Relaxed structures from a DFT study of perovskite SrTiO3 with 1 Ba for Sr in 4 formula units; (001) film at +1% biaxial strain

They can include metastable forms, forms that only their symmetry keeps from distorting, and reference structures, such as a clean host or a free molecule. Many lattices were held, and may come from another functional. Learned potentials proposed many of the starting structures, and made any amorphous part.

A crystal, started in the perovskite structure (BaSr3Ti4O12), relaxed in PBEsol while clamped as a (001) film:
{"group": "Pmm2", "cell": {"a": 5.596, "b": 7.767, "c": 5.596}, "sites": [["Ba", "1c", 0.5, 0, 0.0089], ["O", "1a", 0, 0, 0.9909], ["O", "1b", 0, 0.5, 0.99], ["O", "1c", 0.5, 0, 0.4962], ["O", "1d", 0.5, 0.5, 0.49], ["O", "4i", 0.2467, 0.2542, 0.2461], ["O", "4i", 0.2499, 0.2538, 0.7424], ["Sr", "1a", 0, 0, 0.5175], ["Sr", "1b", 0, 0.5, 0.5165], ["Sr", "1d", 0.5, 0.5, 0.0164], ["Ti", "2g", 0, 0.2523, 0.0201], ["Ti", "2h", 0.5, 0.2523, 0.519]]}
